Relaxed structures: F-43m BN(110) on Fm-3m RbH(110)

8 cells of BN(110) on 3 of RbH(110), with [001] along [1-1-2]; the film is strained by +1.1% and +1.1% in the plane and −0.1% along its normal. The learned potential PET-MAD placed the film on the substrate, for up to three pairs of terminations. DFT then relaxed up to 6 Å on each side of the interface, with the rest of the substrate held and the rest of the film rigid, and the same atoms of each slab alone.

The interface (B88H27N88Rb27), relaxed in r2SCAN+rVV10:
230
Lattice="4.2148 5.9607 0 -8.4297 5.9607 0 0 0 46.08" pbc="T T F"
Rb -4.216 5.96 6.833
Rb -0.002 5.96 6.833
Rb 4.213 5.96 6.833
H -4.212 2.979 7.007
H 0.003 2.979 7.007
H -4.212 8.94 7.007
H -6.33 5.958 8.812
H -2.115 5.958 8.812
H 2.1 5.958 8.812
Rb -2.099 2.987 8.928
Rb -6.313 8.947 8.928
Rb -2.099 8.947 8.928
Rb -4.231 5.96 11.008
Rb -0.016 5.96 11.008
Rb 4.199 5.96 11.008
H 0 2.976 11.082
H -4.215 8.937 11.082
H 0 8.937 11.082
Rb -2.107 2.98 13.123
Rb 2.107 2.98 13.123
H -6.322 5.961 13.123
H -2.107 5.961 13.123
H 2.107 5.961 13.123
Rb -2.107 8.941 13.123
Rb 0 0 15.23
H -4.215 2.98 15.23
H 0 2.98 15.23
Rb -4.215 5.961 15.23
Rb 0 5.961 15.23
H -4.215 8.941 15.23
Rb -2.107 2.98 17.338
Rb 2.107 2.98 17.338
H -6.322 5.961 17.338
H -2.107 5.961 17.338
H 2.107 5.961 17.338
Rb -2.107 8.941 17.338
H -4.141 3 19.366
H 0.041 2.99 19.436
H -4.256 8.953 19.399
Rb -4.217 11.913 19.437
Rb -4.193 5.972 19.535
Rb 0.057 5.997 19.482
Rb -2.034 3.077 21.437
Rb -2.057 8.943 21.436
Rb -6.307 8.905 21.518
H -6.394 6.01 21.557
H -1.884 5.98 21.662
H 2.128 6.003 21.738
H -4.098 3.296 23.105
H -4.192 8.71 23.212
Rb -4.136 11.375 23.641
Rb -4.132 5.979 23.703
Rb 0.154 6.735 23.942
H 0 1.607 25.417
B -0.398 1.042 26.421
N 0.204 4.128 26.494
N -1.907 5.611 26.481
N -4.016 7.09 26.494
N 2.251 7.072 26.473
N -6.119 8.589 26.497
N 0.175 8.566 26.498
N -1.908 10.059 26.492
N -4.012 11.518 26.494
B -2.595 2.387 26.696
B -4.699 3.89 26.713
B 1.642 3.913 26.72
B -6.815 5.379 26.716
B -0.47 5.392 26.746
B -2.583 6.893 26.728
B -4.69 8.389 26.707
N 0.163 1.832 27.731
N -1.943 3.32 27.71
B -0.371 3.28 27.698
N -4.045 4.813 27.716
B -2.484 4.782 27.702
N 2.284 4.826 27.723
N -6.154 6.305 27.719
B -4.596 6.281 27.708
N 0.164 6.309 27.74
B 1.749 6.3 27.691
B -6.719 7.774 27.699
N -1.942 7.797 27.735
B -0.378 7.771 27.72
N -4.042 9.284 27.729
B -2.487 9.262 27.71
B -4.577 10.774 27.693
B -0.364 1.083 29.007
B -2.476 2.555 29.041
B -4.591 4.048 29.048
N 0.156 4.055 29.031
B 1.738 4.053 29.043
B -6.703 5.545 29.045
N -1.954 5.541 29.028
N -4.06 7.031 29.032
N 2.265 7.038 29.027
N -6.165 8.526 29.032
B -4.593 8.523 29.043
N 0.155 8.526 29.034
N -1.951 10.016 29.031
N -4.056 11.507 29.03
B -0.371 5.535 29.05
B -2.485 7.027 29.05
N 0.159 1.823 30.298
N -1.948 3.313 30.298
B -0.368 3.313 30.298
N -4.055 4.803 30.298
B -2.475 4.803 30.298
N 2.267 4.803 30.298
N -6.163 6.294 30.298
B -4.582 6.294 30.298
N 0.159 6.294 30.298
B 1.74 6.294 30.298
B -6.69 7.784 30.298
N -1.948 7.784 30.298
B -0.367 7.784 30.298
N -4.055 9.274 30.298
B -2.475 9.274 30.298
B -4.582 10.764 30.298
B -0.367 1.078 31.573
B -2.475 2.568 31.573
B -4.582 4.058 31.573
N 0.159 4.058 31.573
B 1.74 4.058 31.573
B -6.69 5.548 31.573
N -1.948 5.548 31.573
B -0.368 5.548 31.573
N -4.055 7.039 31.573
B -2.475 7.039 31.573
N 2.267 7.039 31.573
N -6.163 8.529 31.573
B -4.582 8.529 31.573
N 0.159 8.529 31.573
N -1.948 10.019 31.573
N -4.055 11.509 31.573
N 0.159 1.823 32.849
N -1.948 3.313 32.849
B -0.368 3.313 32.849
N -4.055 4.803 32.849
B -2.475 4.803 32.849
N 2.267 4.803 32.849
N -6.163 6.294 32.849
B -4.582 6.294 32.849
N 0.159 6.294 32.849
B 1.74 6.294 32.849
B -6.69 7.784 32.849
N -1.948 7.784 32.849
B -0.367 7.784 32.849
N -4.055 9.274 32.849
B -2.475 9.274 32.849
B -4.582 10.764 32.849
B -0.367 1.078 34.124
B -2.475 2.568 34.124
B -4.582 4.058 34.124
N 0.159 4.058 34.124
B 1.74 4.058 34.124
B -6.69 5.548 34.124
N -1.948 5.548 34.124
B -0.368 5.548 34.124
N -4.055 7.039 34.124
B -2.475 7.039 34.124
N 2.267 7.039 34.124
N -6.163 8.529 34.124
B -4.582 8.529 34.124
N 0.159 8.529 34.124
N -1.948 10.019 34.124
N -4.055 11.509 34.124
N 0.159 1.823 35.399
N -1.948 3.313 35.399
B -0.368 3.313 35.399
N -4.055 4.803 35.399
B -2.475 4.803 35.399
N 2.267 4.803 35.399
N -6.163 6.294 35.399
B -4.582 6.294 35.399
N 0.159 6.294 35.399
B 1.74 6.294 35.399
B -6.69 7.784 35.399
N -1.948 7.784 35.399
B -0.367 7.784 35.399
N -4.055 9.274 35.399
B -2.475 9.274 35.399
B -4.582 10.764 35.399
B -0.37 1.074 36.648
B -2.478 2.564 36.648
B -4.585 4.055 36.648
B 1.737 4.055 36.648
B -6.692 5.545 36.648
B -0.37 5.545 36.648
B -2.478 7.035 36.648
B -4.585 8.525 36.648
N 0.158 4.058 36.663
N -1.949 5.548 36.663
N -4.057 7.038 36.663
N 2.265 7.038 36.663
N -6.164 8.528 36.663
N 0.158 8.528 36.663
N -1.949 10.018 36.663
N -4.057 11.508 36.663
N 0.172 1.843 37.973
N -1.935 3.333 37.973
B -0.371 3.31 37.99
N -4.043 4.824 37.973
B -2.479 4.8 37.99
N 2.28 4.824 37.973
N -6.15 6.314 37.973
B -4.586 6.29 37.99
N 0.172 6.314 37.973
B 1.736 6.29 37.99
B -6.693 7.78 37.99
N -1.935 7.804 37.973
B -0.371 7.78 37.99
N -4.043 9.294 37.973
B -2.479 9.271 37.99
B -4.586 10.761 37.99
B -0.48 0.923 38.981
B -2.587 2.413 38.981
B -4.695 3.903 38.981
B 1.628 3.903 38.981
B -6.802 5.393 38.981
B -0.48 5.393 38.981
B -2.587 6.883 38.981
B -4.695 8.374 38.981
N 0.197 4.113 39.195
N -1.911 5.603 39.195
N -4.018 7.094 39.195
N 2.304 7.094 39.195
N -6.125 8.584 39.195
N 0.197 8.584 39.195
N -1.911 10.074 39.195
N -4.018 11.564 39.195
